Relaxed structures from a DFT study of these cases:
- (cyclopentadienyl)tris(dimethylamido)hafnium adsorbed on a full inhibitor layer of butyl(dimethylamino)dimethylsilane (bound by SiMe2(nBu)(NMe2) + H* → SiC6H15* + C2H7N; 2.1 per nm²) on amorphous SiO2 with 4.1 OH per nm²
- the reaction O-H* + HfCp(NMe2)3 → O-Hf(C5H5)(NMe2)2* + HNMe2 (HfCp(NMe2)3 = (cyclopentadienyl)tris(dimethylamido)hafnium) at a full inhibitor layer of butyl(dimethylamino)dimethylsilane (bound by SiMe2(nBu)(NMe2) + H* → SiC6H15* + C2H7N; 2.1 per nm²) on amorphous SiO2 with 4.1 OH per nm²
- the reaction O-[C6H15Si]* + HfCp(NMe2)3 → O-Hf(C5H5)(NMe2)2* + [C6H15Si]NMe2 (HfCp(NMe2)3 = (cyclopentadienyl)tris(dimethylamido)hafnium) at a full inhibitor layer of butyl(dimethylamino)dimethylsilane (bound by SiMe2(nBu)(NMe2) + H* → SiC6H15* + C2H7N; 2.1 per nm²) on amorphous SiO2 with 4.1 OH per nm²
- (cyclopentadienyl)tris(dimethylamido)hafnium adsorbed on a full inhibitor layer of butyl(dimethylamino)dimethylsilane (bound by SiMe2(nBu)(NMe2) + H* → SiC6H15* + C2H7N; 2.1 per nm²), less one molecule per cell, on amorphous SiO2 with 4.1 OH per nm²
- the reaction O-H* + HfCp(NMe2)3 → O-Hf(C5H5)(NMe2)2* + HNMe2 (HfCp(NMe2)3 = (cyclopentadienyl)tris(dimethylamido)hafnium) at a full inhibitor layer of butyl(dimethylamino)dimethylsilane (bound by SiMe2(nBu)(NMe2) + H* → SiC6H15* + C2H7N; 2.1 per nm²), less one molecule per cell, on amorphous SiO2 with 4.1 OH per nm²
- the reaction O-[C6H15Si]* + HfCp(NMe2)3 → O-Hf(C5H5)(NMe2)2* + [C6H15Si]NMe2 (HfCp(NMe2)3 = (cyclopentadienyl)tris(dimethylamido)hafnium) at a full inhibitor layer of butyl(dimethylamino)dimethylsilane (bound by SiMe2(nBu)(NMe2) + H* → SiC6H15* + C2H7N; 2.1 per nm²), less one molecule per cell, on amorphous SiO2 with 4.1 OH per nm²

They can include metastable forms and reference structures, such as a clean host or a free molecule. Learned potentials proposed many of the starting structures, and made any amorphous part.

A slab (C18H54O60Si32), relaxed in r2SCAN+rVV10 with the first 34 atoms held:
164
Lattice="12.0481 0 0 -0.1842 12.0409 0 0 0 30" pbc="T T F"
H 6.495 8.504 6
H 1.397 2.37 6.221
H 5.891 4.253 6.189
H 11.44 11.547 6.236
O 0.269 11.591 6.618
O 0.771 2.226 6.933
O 8.161 3.645 7.092
H 10.633 4.226 7.212
Si 6.606 3.958 7.436
Si 6.571 8.685 7.449
Si 0.771 0.764 7.654
O 7.192 10.182 7.744
H 2.94 4.14 7.884
Si 9.444 3.98 8.027
O 5.941 2.668 8.148
O 7.549 7.546 8.092
O 5.076 8.57 8.086
O 2.237 0.405 8.21
O 6.488 5.182 8.481
O 9.145 0.083 8.704
O 11.695 0.874 8.784
O 9.067 5.368 8.81
O 3.884 10.753 8.875
O 9.703 2.679 8.951
Si 7.654 6.183 8.968
Si 7.948 10.878 9.001
Si 3.326 0.06 9.346
Si 10.2 1.178 9.301
Si 4.285 9.267 9.312
O 8.806 9.659 9.647
O 2.968 8.441 9.835
O 6.863 11.426 10.101
O 5.329 9.28 10.562
O 2.308 11.819 10.685
Si 3.021 4.301 9.332
O 3.022 5.895 9.482
O 4.475 1.162 9.663
Si 5.369 2.513 9.668
O 4.387 3.743 9.993
O 1.805 3.605 10.149
O 7.312 6.461 10.521
Si 2.845 7.029 10.588
O 6.553 2.626 10.792
O 10.342 1.072 10.9
Si 9.189 9.475 11.218
O 1.398 6.807 11.289
O 11.735 3.247 11.537
O 10.667 10.024 11.475
O 4.12 7.047 11.605
Si 1.301 3.32 11.663
O 9.006 7.965 11.741
Si 7.097 11.49 11.707
O 9.074 3.156 11.848
Si 10.489 2.309 11.932
Si 4.964 8.413 11.922
O 7.984 0.853 12.015
Si 7.611 2.414 12.004
Si 7.653 7.092 11.965
Si 2.007 0.305 12.131
O 8.153 10.345 12.11
O 1.98 1.938 12.206
O 0.309 11.855 12.321
O 6.406 7.989 12.513
O 1.656 4.59 12.636
O 5.861 11.37 12.742
Si 1.137 6.136 12.751
Si 11.437 10.618 12.764
O 3.99 9.291 12.857
O 7.921 5.965 13.068
O 0.321 9.389 13.241
O 11.671 6.173 13.34
O 2.733 11.635 13.271
O 10.779 1.79 13.42
O 7.103 2.747 13.5
H 9.335 3.917 13.59
O 1.92 7.175 13.743
H 3.724 4.036 13.841
H 4.511 2.459 13.931
O 10.385 11.217 13.862
Si 3.369 10.302 13.96
Si 1.147 8.504 14.321
H 7.92 10.255 14.334
Si 5.954 11.317 14.401
Si 10.313 0.68 14.504
C 4.129 3.288 14.526
O 9.319 4.276 14.487
Si 8.555 5.705 14.539
O 8.753 0.976 14.779
Si 7.401 1.882 14.877
Si 11.249 6.571 14.89
O 9.655 6.862 14.889
O 2.289 9.498 14.873
O 7.127 10.312 14.878
O 4.55 10.746 14.95
O 6.239 0.764 14.993
H 2.299 2.246 14.981
H 4.979 3.741 15.041
H 5.47 7.962 15.018
H 4.536 6.456 15.117
O 0.018 7.93 15.332
C 3.07 2.819 15.511
H 2.025 4.672 15.462
O 7.436 5.629 15.686
C 5.057 7.218 15.704
O 11.161 0.822 15.847
O 11.657 5.412 15.895
H 1.368 11.577 16.005
H 7.448 3.758 16.081
H 3.516 2.131 16.238
O 7.337 2.802 16.185
C 2.389 3.978 16.23
H 4.317 7.73 16.327
H 10.662 9.732 16.309
H 0.65 2.76 16.628
Si 6.435 6.494 16.719
H 7.842 8.506 16.709
H 3.124 4.543 16.814
C 1.223 3.547 17.133
H 9.321 10.582 17.087
C 1.16 11.692 17.075
C 10.392 10.37 17.152
Si 11.362 11.961 17.198
H 5.315 4.444 17.304
H 1.847 0.582 17.364
Si 0.038 4.953 17.425
C 7.446 7.851 17.488
H 1.279 9.58 17.548
H 2.82 10.406 17.562
H 9.978 3.71 17.728
H 1.747 6.724 17.699
C 1.767 10.517 17.845
C 5.818 5.202 17.916
H 1.595 3.112 18.067
H 8.285 7.462 18.07
H 6.834 8.47 18.149
H 10.553 9.791 18.066
C 10.507 4.484 18.29
C 0.872 6.394 18.265
H 6.673 4.679 18.361
H 9.849 5.356 18.357
H 0.196 7.249 18.354
H 9.977 1.191 18.618
C 11.031 0.91 18.687
H 4.217 6.489 18.661
H 11.616 1.826 18.785
C 4.881 5.694 19.029
H 10.671 4.115 19.305
H 4.215 4.879 19.34
H 1.208 6.124 19.27
C 1.68 10.665 19.359
H 11.163 0.331 19.604
H 2.066 11.65 19.647
H 0.63 10.647 19.674
H 2.073 8.584 19.817
H 3.509 9.607 19.819
H 6.296 7.017 19.978
C 2.45 9.574 20.088
C 5.628 6.197 20.26
H 6.276 5.392 20.626
H 4.063 7.478 21.039
H 2.378 9.675 21.173
C 4.693 6.651 21.371
H 4.032 5.837 21.681
H 5.246 6.984 22.251

A slab (C29H77HfN3O60Si32), relaxed in r2SCAN+rVV10 with the first 34 atoms held:
202
Lattice="12.0481 0 0 -0.1842 12.0409 0 0 0 32.5" pbc="T T F"
H 6.495 8.504 6
H 1.397 2.37 6.221
H 5.891 4.253 6.189
H 11.44 11.547 6.236
O 0.269 11.591 6.618
O 0.771 2.226 6.933
O 8.161 3.645 7.092
H 10.633 4.226 7.212
Si 6.606 3.958 7.436
Si 6.571 8.685 7.449
Si 0.771 0.764 7.654
O 7.192 10.182 7.744
H 2.94 4.14 7.884
Si 9.444 3.98 8.027
O 5.941 2.668 8.148
O 7.549 7.546 8.092
O 5.076 8.57 8.086
O 2.237 0.405 8.21
O 6.488 5.182 8.481
O 9.145 0.083 8.704
O 11.695 0.874 8.784
O 9.067 5.368 8.81
O 3.884 10.753 8.875
O 9.703 2.679 8.951
Si 7.654 6.183 8.968
Si 7.948 10.878 9.001
Si 3.326 0.06 9.347
Si 10.2 1.178 9.301
Si 4.285 9.267 9.312
O 8.806 9.659 9.647
O 2.968 8.441 9.835
O 6.863 11.426 10.101
O 5.329 9.28 10.562
O 2.308 11.819 10.685
Si 3.014 4.299 9.33
O 2.996 5.893 9.483
O 4.475 1.165 9.664
Si 5.374 2.515 9.684
O 4.383 3.747 9.988
O 1.79 3.598 10.133
O 7.331 6.45 10.528
Si 2.827 7.03 10.588
O 10.311 1.073 10.902
O 6.515 2.622 10.868
Si 9.182 9.481 11.218
O 1.377 6.802 11.293
O 11.717 3.234 11.534
O 10.657 10.049 11.46
Si 1.284 3.318 11.647
O 4.112 7.04 11.593
O 9.01 7.974 11.75
Si 7.085 11.491 11.7
Si 10.454 2.315 11.931
O 9.043 3.159 11.853
Si 4.967 8.399 11.914
Si 7.672 7.076 11.977
Si 1.998 0.318 12.119
O 7.942 0.851 12.083
Si 7.589 2.42 12.091
O 8.15 10.356 12.107
O 1.984 1.95 12.196
O 0.287 11.904 12.301
O 6.404 7.961 12.506
O 1.646 4.583 12.62
Si 11.439 10.646 12.737
O 5.804 11.329 12.666
Si 1.13 6.126 12.759
O 3.98 9.276 12.842
H 4.886 3.549 12.89
O 7.979 5.963 13.085
H 4.037 5.049 13.233
O 0.375 9.432 13.151
O 2.718 11.638 13.254
O 10.726 1.796 13.422
O 11.702 6.102 13.437
O 7.197 2.763 13.628
H 9.272 3.873 13.727
C 4.591 4.228 13.689
O 1.913 7.197 13.723
Si 3.366 10.305 13.929
O 10.404 11.212 13.87
H 5.499 4.647 14.125
H 2.948 2.949 14.269
Si 1.145 8.545 14.262
H 7.949 10.345 14.29
Si 5.932 11.316 14.317
Si 10.322 0.673 14.517
O 9.281 4.277 14.602
Si 8.544 5.725 14.598
C 3.745 3.527 14.744
O 7.127 10.345 14.793
O 6.194 0.772 14.864
O 8.773 0.941 14.871
O 9.704 6.821 14.949
H 5.778 8.358 14.895
O 2.289 9.511 14.852
O 4.542 10.762 14.914
Si 7.408 1.845 15.004
Si 11.295 6.6 14.966
H 2.722 5.353 15.054
H 4.354 2.803 15.296
O -0.015 8.036 15.257
H 4.683 7.07 15.41
C 3.118 4.548 15.681
O 7.386 5.86 15.692
H 1.621 11.646 15.678
O 11.239 0.85 15.81
C 5.381 7.835 15.761
H 1.32 3.393 16.062
O 11.807 5.626 16.135
H 3.902 5.038 16.272
H 8.556 8.706 16.316
O 7.267 2.52 16.434
H 2.52 7.329 16.391
H 4.828 8.56 16.362
H 11.237 9.905 16.429
C 2.007 4.051 16.611
H 2.17 0.985 16.661
Si 6.771 7.043 16.697
C 1.56 12.019 16.703
H 9.321 3.609 16.805
H 4.849 1.367 16.859
H 6.512 11.766 16.986
Si 11.982 0.136 17.114
Si 0.998 5.494 17.242
C 8.131 8.206 17.186
H 9.196 0.617 17.347
C 2.026 7.049 17.32
H 2.406 3.455 17.433
H 2.096 10.059 17.414
C 11.105 10.47 17.356
H 3.431 11.172 17.42
H 5.28 3.521 17.468
H 9.481 5.233 17.479
H 1.412 7.892 17.65
H 10.047 10.459 17.612
C 2.358 11.098 17.639
C 9.562 4.161 17.708
H 5.193 5.598 17.735
H 8.94 7.671 17.693
C 4.487 1.686 17.835
H 3.418 1.878 17.775
H 7.762 8.984 17.859
C 7.075 11.704 17.902
H 10.605 3.96 17.955
C 8.555 0.243 18.137
H 2.814 6.907 18.068
H 11.642 9.925 18.137
C 6.014 6.179 18.17
H 0.39 2.214 18.29
N 5.214 2.897 18.27
H 4.658 0.883 18.548
C 11.778 1.368 18.506
Hf 7.414 2.257 18.524
H 10.762 1.754 18.588
H 6.716 5.452 18.593
N 8.673 3.804 18.802
H 5.056 8.025 18.833
H 3.676 4.185 18.979
C 0.396 5.275 18.997
C 6.751 10.924 19.01
H 5.839 10.357 19.122
C 2.122 11.335 19.13
H 11.609 5.944 19.218
H 0.097 4.263 19.265
C 5.447 7.096 19.268
H 2.458 0.352 19.375
C 4.513 3.598 19.367
H 1.075 11.125 19.37
C 8.806 11.798 19.411
H 0.021 0.966 19.477
H 1.223 5.561 19.655
H 8.889 5.704 19.665
H 4.582 6.616 19.746
H 2.909 9.412 19.75
H 9.927 0.001 19.889
H 5.201 4.255 19.893
H 7.313 7.957 19.927
H 4.059 10.741 19.887
C 7.821 10.969 19.93
C 8.907 4.644 19.958
C 3.01 10.47 20.011
H 4.13 2.865 20.069
H 9.887 4.453 20.419
C 6.452 7.44 20.362
H 4.956 1.036 20.478
N 6.892 1.884 20.488
H 8.139 4.493 20.716
H 6.837 6.506 20.787
H 7.846 10.485 20.897
H 8.912 2.319 20.978
H 5.496 9.249 21.095
H 2.765 10.58 21.069
C 5.785 1.239 21.154
C 7.988 1.976 21.447
C 5.847 8.286 21.473
H 6.099 0.267 21.566
H 8.197 0.991 21.886
H 4.991 7.781 21.928
H 5.4 1.839 21.994
H 7.746 2.667 22.269
H 6.573 8.486 22.264

A slab (C27H70HfN2O60Si32), relaxed in r2SCAN+rVV10 with the first 34 atoms held:
192
Lattice="12.0481 0 0 -0.1842 12.0409 0 0 0 32.5" pbc="T T F"
H 6.495 8.504 6
H 1.397 2.37 6.221
H 5.891 4.253 6.189
H 11.44 11.547 6.236
O 0.269 11.591 6.618
O 0.771 2.226 6.933
O 8.161 3.645 7.092
H 10.633 4.226 7.212
Si 6.606 3.958 7.436
Si 6.571 8.685 7.449
Si 0.771 0.764 7.654
O 7.192 10.182 7.744
H 2.94 4.14 7.884
Si 9.444 3.98 8.027
O 5.941 2.668 8.148
O 7.549 7.546 8.092
O 5.076 8.57 8.086
O 2.237 0.405 8.21
O 6.488 5.182 8.481
O 9.145 0.083 8.704
O 11.695 0.874 8.784
O 9.067 5.368 8.81
O 3.884 10.753 8.875
O 9.703 2.679 8.951
Si 7.654 6.183 8.968
Si 7.948 10.878 9.001
Si 3.326 0.06 9.347
Si 10.2 1.178 9.301
Si 4.285 9.267 9.312
O 8.806 9.659 9.647
O 2.968 8.441 9.835
O 6.863 11.426 10.101
O 5.329 9.28 10.562
O 2.308 11.819 10.685
Si 3.018 4.308 9.329
O 3 5.9 9.496
O 4.473 1.165 9.662
Si 5.371 2.516 9.68
O 4.386 3.75 9.986
O 1.792 3.612 10.128
O 7.33 6.442 10.532
Si 2.821 7.036 10.6
O 10.321 1.075 10.9
O 6.519 2.616 10.853
Si 9.173 9.474 11.221
O 1.369 6.816 11.304
O 11.71 3.26 11.502
O 10.644 10.043 11.473
Si 1.275 3.335 11.636
O 4.099 7.053 11.613
Si 7.088 11.504 11.699
O 9.046 3.18 11.793
O 9 7.967 11.754
Si 10.453 2.34 11.903
Si 4.961 8.41 11.921
Si 7.663 7.065 11.984
Si 1.986 0.325 12.112
O 7.965 0.857 12.071
Si 7.61 2.43 12.056
O 8.132 10.346 12.11
O 1.961 1.956 12.175
O 0.278 11.902 12.287
O 6.4 7.964 12.505
O 1.621 4.596 12.621
Si 11.427 10.655 12.743
O 5.808 11.364 12.671
Si 1.113 6.141 12.772
O 3.988 9.305 12.849
H 4.869 3.326 12.939
O 7.955 5.956 13.105
H 4.016 4.842 13.206
O 0.353 9.441 13.182
O 2.701 11.653 13.255
O 10.713 1.848 13.404
O 11.684 6.122 13.451
O 7.234 2.778 13.592
C 4.538 4.025 13.708
O 1.899 7.209 13.737
H 9.389 3.896 13.868
Si 3.358 10.327 13.936
O 10.392 11.25 13.859
H 7.839 10.214 14.143
H 2.836 2.802 14.22
H 5.426 4.445 14.184
Si 1.136 8.555 14.287
Si 5.93 11.351 14.321
Si 10.352 0.715 14.506
Si 8.509 5.756 14.63
C 3.631 3.352 14.727
O 9.246 4.312 14.724
H 5.679 8.362 14.816
O 7.136 10.38 14.784
O 6.239 0.794 14.885
O 8.817 0.992 14.914
O 9.66 6.885 14.921
O 2.285 9.529 14.859
O 4.532 10.811 14.915
Si 7.442 1.883 14.968
H 2.686 5.228 15.028
Si 11.249 6.625 14.975
H 4.192 2.607 15.303
H 4.638 6.998 15.254
O -0.018 8.037 15.29
C 3.002 4.383 15.649
C 5.27 7.799 15.649
O 11.345 0.889 15.743
O 7.357 5.896 15.73
H 1.105 3.355 15.831
H 1.718 11.779 15.798
O 11.677 5.621 16.146
H 4.643 8.472 16.237
H 3.772 4.8 16.309
H 8.382 8.782 16.288
O 7.271 2.641 16.357
C 1.811 3.896 16.475
H 2.484 7.148 16.462
H 11.166 9.874 16.541
Si 6.634 7.071 16.672
H 7.801 11.499 16.917
C 1.564 11.988 16.861
H 2.258 0.901 17.047
Si 11.956 0.175 17.111
H 2.125 3.181 17.24
Si 0.882 5.342 17.208
C 7.952 8.292 17.16
C 10.928 10.572 17.346
H 5.178 11.851 17.321
C 1.962 6.855 17.373
H 3.239 10.732 17.428
H 9.841 10.675 17.373
H 1.697 9.927 17.5
H 4.3 2.627 17.568
H 1.364 7.704 17.712
H 8.764 7.789 17.694
C 2.191 10.881 17.714
H 8.134 4.483 17.782
H 4.914 5.834 17.825
H 7.547 9.071 17.811
C 7.345 11.779 17.855
H 2.726 6.669 18.134
C 5.951 11.954 18.07
H 9.832 4.452 18.199
C 5.82 6.336 18.18
Hf 7.13 2.173 18.313
H 11.23 10.1 18.285
H 10.626 1.817 18.397
C 11.606 1.346 18.512
H 0.314 2.133 18.53
H 3.734 4.01 18.508
C 4.264 3.048 18.579
C 8.827 4.366 18.624
H 6.409 5.553 18.652
H 5.266 8.383 18.735
C 0.237 5.022 18.923
H 11.72 4.098 19.009
C 8.191 0 19.074
N 5.586 3.229 19.117
H 3.637 2.38 19.199
C 5.464 7.415 19.219
C 2.12 11.152 19.213
H 9.073 12.009 19.238
N 8.621 3.088 19.301
H 8.658 5.213 19.304
H 11.656 5.842 19.279
H 2.731 0.101 19.42
C 5.944 0.268 19.425
H 11.633 0.849 19.485
H 1.073 11.211 19.53
H 1.097 4.948 19.596
H 4.529 7.159 19.733
H 7.516 7.759 19.776
H 2.411 9.1 19.846
H 3.896 10.042 19.762
H 4.997 0.483 19.899
C 7.212 0.337 20.042
C 2.839 10.09 20.031
C 6.553 7.6 20.271
H 10.449 3.144 20.365
C 9.377 2.974 20.522
C 5.53 3.765 20.456
H 4.978 4.718 20.477
H 6.227 9.703 20.674
H 6.534 3.948 20.841
H 6.653 6.666 20.835
H 9.258 1.982 20.956
H 7.396 0.6 21.073
H 2.776 10.288 21.103
H 5.015 3.081 21.152
C 6.268 8.756 21.219
H 9.041 3.715 21.264
H 5.307 8.623 21.723
H 7.039 8.848 21.986

A slab (C18H54O60Si32), relaxed in r2SCAN+rVV10 with the first 34 atoms held:
164
Lattice="12.0481 0 0 -0.1842 12.0409 0 0 0 30" pbc="T T F"
H 6.495 8.504 6
H 1.397 2.37 6.221
H 5.891 4.253 6.189
H 11.44 11.547 6.236
O 0.269 11.591 6.618
O 0.771 2.226 6.933
O 8.161 3.645 7.092
H 10.633 4.226 7.212
Si 6.606 3.958 7.436
Si 6.571 8.685 7.449
Si 0.771 0.764 7.654
O 7.192 10.182 7.744
H 2.94 4.14 7.884
Si 9.444 3.98 8.027
O 5.941 2.668 8.148
O 7.549 7.546 8.092
O 5.076 8.57 8.086
O 2.237 0.405 8.21
O 6.488 5.182 8.481
O 9.145 0.083 8.704
O 11.695 0.874 8.784
O 9.067 5.368 8.81
O 3.884 10.753 8.875
O 9.703 2.679 8.951
Si 7.654 6.183 8.968
Si 7.948 10.878 9.001
Si 3.326 0.06 9.346
Si 10.2 1.178 9.301
Si 4.285 9.267 9.312
O 8.806 9.659 9.647
O 2.968 8.441 9.835
O 6.863 11.426 10.101
O 5.329 9.28 10.562
O 2.308 11.819 10.685
Si 3.012 4.29 9.329
O 2.999 5.883 9.484
O 4.477 1.16 9.662
Si 5.365 2.513 9.662
O 4.381 3.74 9.994
O 1.793 3.566 10.119
O 7.338 6.442 10.533
Si 2.833 7.028 10.58
O 6.571 2.628 10.757
O 10.355 1.084 10.903
Si 9.185 9.488 11.222
O 1.374 6.819 11.268
O 10.652 10.054 11.506
O 11.754 3.254 11.589
O 4.115 7.039 11.592
Si 1.328 3.313 11.654
O 9.017 7.977 11.739
Si 7.082 11.496 11.704
O 9.079 3.148 11.863
Si 4.967 8.398 11.92
O 7.975 0.856 12.021
Si 10.502 2.308 11.952
Si 7.604 2.419 11.986
Si 7.68 7.084 11.975
Si 2.007 0.29 12.137
O 8.129 10.343 12.111
O 1.992 1.925 12.197
O 0.316 11.83 12.368
O 6.408 7.959 12.504
O 1.759 4.608 12.565
Si 1.18 6.131 12.734
O 5.825 11.385 12.711
Si 11.398 10.629 12.822
O 4.001 9.27 12.873
O 8.009 5.997 13.104
O 2.746 11.617 13.261
O 10.774 1.786 13.444
O 7.027 2.785 13.447
O 11.759 6.056 13.421
O 0.21 9.37 13.356
H 9.307 3.859 13.566
O 1.943 7.223 13.684
O 10.328 11.255 13.887
Si 3.363 10.286 13.964
H 7.876 10.273 14.232
Si 1.135 8.488 14.355
Si 5.918 11.346 14.368
Si 10.247 0.711 14.538
O 9.315 4.19 14.475
H 0.566 3.02 14.57
Si 8.631 5.656 14.566
H 2.317 3.269 14.658
O 8.687 1.067 14.771
Si 7.312 1.941 14.839
O 7.121 10.368 14.824
O 6.172 0.8 14.945
O 2.268 9.509 14.882
O 4.542 10.745 14.949
Si 11.375 6.424 14.996
H 4.799 6.679 15.026
O 9.784 6.72 15.002
H 5.769 8.16 15.08
C 1.42 3.081 15.247
O 0.118 7.806 15.414
H 1.521 2.102 15.715
O 7.494 5.606 15.698
H 2.741 6.079 15.663
C 5.29 7.392 15.691
O 11.026 0.806 15.939
H 7.345 3.822 16.045
O 11.793 5.261 16.01
O 7.151 2.873 16.129
H 4.522 7.881 16.294
Si 1.104 4.42 16.51
C 2.481 5.662 16.636
H 8.098 8.517 16.646
H 8.537 10.829 16.6
H 3.733 2.998 16.674
Si 6.598 6.584 16.73
H 10.062 9.941 16.707
H 4.348 1.385 16.982
H 3.385 5.216 17.053
C 9.44 10.697 17.197
H 2.188 6.493 17.286
Si 10.553 0.237 17.448
C 7.733 7.863 17.436
C 3.938 2.274 17.466
H 5.586 4.529 17.56
H 1.988 1.404 17.653
H 8.514 1.623 17.766
H 8.597 7.419 17.936
H 0.625 11.502 17.87
H 4.719 2.692 18.101
H 0.021 2.912 18.089
C 6.005 5.413 18.051
C 0.774 3.699 18.198
H 7.208 8.493 18.16
H 9.131 10.287 18.161
C 9.474 1.509 18.271
C 2.701 1.936 18.285
H 9.946 2.494 18.293
H 8.019 4.69 18.437
C -0.176 11.915 18.494
H 5.183 5.864 18.619
H 0.305 4.48 18.809
H 0.398 0.807 18.91
C 1.994 3.131 18.954
C 7.13 4.992 19.007
H 2.991 1.218 19.058
H 2.726 3.928 19.127
H 9.276 1.215 19.306
H 6.599 2.943 19.349
H 11.286 9.973 19.256
H 7.438 5.858 19.604
C 11.577 10.952 19.65
H 1.655 2.827 19.949
C 6.75 3.85 19.943
H 1.564 10.38 20.019
H 10.718 11.311 20.232
H 5.788 4.076 20.417
H 8.778 3.394 20.552
C 0.717 10.774 20.59
C 7.808 3.6 21.009
H 1.031 11.756 20.961
H 0.086 8.868 21.413
H 7.55 2.75 21.644
H 7.926 4.474 21.654
C 0.404 9.853 21.763
H 1.273 9.713 22.409
H 11.644 10.261 22.375

A slab (C29H77HfN3O60Si32), relaxed in r2SCAN+rVV10 with the first 34 atoms held:
202
Lattice="12.0481 0 0 -0.1842 12.0409 0 0 0 32.5" pbc="T T F"
H 6.495 8.504 6
H 1.397 2.37 6.221
H 5.891 4.253 6.189
H 11.44 11.547 6.236
O 0.269 11.591 6.618
O 0.771 2.226 6.933
O 8.161 3.645 7.092
H 10.633 4.226 7.212
Si 6.606 3.958 7.436
Si 6.571 8.685 7.449
Si 0.771 0.764 7.654
O 7.192 10.182 7.744
H 2.94 4.14 7.884
Si 9.444 3.98 8.027
O 5.941 2.668 8.148
O 7.549 7.546 8.092
O 5.076 8.57 8.086
O 2.237 0.405 8.21
O 6.488 5.182 8.481
O 9.145 0.083 8.704
O 11.695 0.874 8.784
O 9.067 5.368 8.81
O 3.884 10.753 8.875
O 9.703 2.679 8.951
Si 7.654 6.183 8.968
Si 7.948 10.878 9.001
Si 3.326 0.06 9.347
Si 10.2 1.178 9.301
Si 4.285 9.267 9.312
O 8.806 9.659 9.647
O 2.968 8.441 9.835
O 6.863 11.426 10.101
O 5.329 9.28 10.562
O 2.308 11.819 10.685
Si 2.975 4.303 9.336
O 2.914 5.889 9.549
O 4.475 1.168 9.668
Si 5.357 2.531 9.671
O 4.352 3.751 9.984
O 1.748 3.564 10.104
O 7.356 6.436 10.545
Si 2.791 7.053 10.638
O 6.534 2.678 10.809
O 10.379 1.108 10.899
Si 9.225 9.485 11.202
O 1.363 6.867 11.408
O 10.726 10.005 11.384
Si 1.301 3.339 11.647
O 11.73 3.281 11.648
O 4.103 7.058 11.616
O 9.034 7.984 11.735
Si 7.135 11.508 11.698
O 8.025 0.881 11.906
O 9.08 3.174 11.917
Si 4.971 8.411 11.918
Si 10.488 2.307 11.98
Si 7.614 2.424 12.001
Si 7.69 7.103 11.981
Si 2.03 0.329 12.122
O 8.206 10.373 12.102
O 1.986 1.957 12.176
O 0.344 11.85 12.327
O 6.418 7.986 12.494
O 1.757 4.623 12.555
Si 11.515 10.556 12.68
O 4.026 9.337 12.835
O 5.928 11.428 12.769
Si 1.219 6.135 12.881
H 4.269 3.761 13.128
O 0.431 9.333 13.104
O 8.01 6.066 13.164
O 2.796 11.696 13.244
O 10.762 1.694 13.442
O 7.091 2.649 13.517
O 11.907 6.005 13.769
O 2.052 7.221 13.786
O 10.436 11.082 13.779
H 9.291 4.027 13.883
Si 3.416 10.361 13.93
C 4.213 3.765 14.22
H 7.891 10.099 14.241
H 4.393 1.646 14.276
Si 1.243 8.561 14.28
Si 10.293 0.505 14.443
H 1.219 3.61 14.388
Si 6.007 11.275 14.42
H 2.764 2.185 14.473
H 3.525 4.561 14.504
O 8.715 0.768 14.599
H 5.204 4.036 14.593
Si 8.617 5.962 14.675
C 3.788 2.406 14.768
O 9.228 4.438 14.756
H 4.676 6.476 14.823
O 2.323 9.602 14.84
O 7.124 10.181 14.818
Si 7.459 1.763 14.861
O 9.834 7 14.926
O 4.584 10.757 14.945
H 5.353 8.106 14.979
O 6.306 0.677 15.126
H 0.522 2.16 15.094
H 11.654 3.668 15.091
C 0.599 3.24 15.196
Si 11.403 6.678 15.235
O 0.147 8.11 15.357
C 4.96 7.252 15.535
O 7.544 6.146 15.832
H 10.194 9.406 15.833
O 10.979 0.553 15.885
H 2.111 5.862 15.944
H 8.15 3.49 15.974
O 7.593 2.714 16.147
H 4.059 7.59 16.053
C 3.942 2.259 16.29
H 1.123 11.711 16.308
H 8.86 10.433 16.365
H 4.48 1.334 16.503
H 3.437 4.946 16.642
O 11.654 5.933 16.614
C 9.834 10.026 16.649
H 4.604 3.046 16.651
Si 6.28 6.736 16.737
Si 1.425 3.612 16.8
C 2.392 5.219 16.776
H 0.844 10.075 16.805
H 10.477 4.052 16.923
H 2.128 1.317 16.964
H 5.41 4.565 17.039
H 7.193 8.999 17.032
C 2.66 2.254 17.138
C 0.726 11.106 17.137
Si 10.935 11.45 17.122
H 10.785 2.326 17.174
H 3.356 11.73 17.202
H 1.921 8.014 17.256
H 9.648 9.387 17.515
C 10.82 3.311 17.636
H 2.4 5.854 17.668
C 6.706 8.277 17.689
H 3.245 10.075 17.728
C 5.726 5.297 17.79
H 9.649 7.107 18.046
H 11.445 8.507 17.957
H 5.759 8.727 18.009
N 0.149 3.644 18.1
C 3.083 11.105 18.056
H 2.958 2.227 18.191
H 5.989 2.594 18.31
H 7.649 4.43 18.313
H 4.813 5.597 18.315
C 1.559 8.076 18.271
C 1.603 11.298 18.376
H 9.244 0.168 18.49
H 10.154 3.325 18.501
H 7.321 8.137 18.575
C 0.205 8.318 18.648
C 10.307 0.005 18.693
Hf 0.132 5.917 18.694
H 1.655 0.255 18.801
C 6.661 4.578 18.765
H 0.396 1.695 18.889
H 8.41 6.326 19.008
H 5.045 11.279 18.981
C 9.401 6.779 19.059
H 10.695 0.894 19.176
C 0.454 2.731 19.222
C 6.127 3.214 19.2
H 3.051 4.431 19.174
H 1.303 10.598 19.157
C 3.991 11.425 19.234
C 2.349 8.171 19.433
H 10.193 11.221 19.411
H 3.422 8.033 19.478
H 4.054 0.425 19.551
H 1.443 2.908 19.625
N 10.371 5.828 19.563
H 8.04 2.347 19.731
H 5.137 3.34 19.652
H 6.815 5.198 19.656
H 9.327 7.676 19.697
H 11.775 2.881 20.023
C 0.188 8.52 20.051
H 3.756 10.788 20.091
C 7.051 2.496 20.173
C 2.758 4.793 20.16
N 1.412 5.308 20.177
H 6.66 1.513 20.444
H 3.484 5.57 20.455
C 1.51 8.457 20.518
H 8.967 4.649 20.593
H 11.355 8.711 20.65
C 9.908 5.183 20.769
H 2.886 3.959 20.869
H 7.181 3.068 21.096
H 10.639 4.46 21.134
H 1.819 8.559 21.548
C 1.047 5.589 21.553
H 9.726 5.909 21.578
H 0.092 6.108 21.625
H 1.795 6.239 22.029
H 0.988 4.66 22.144
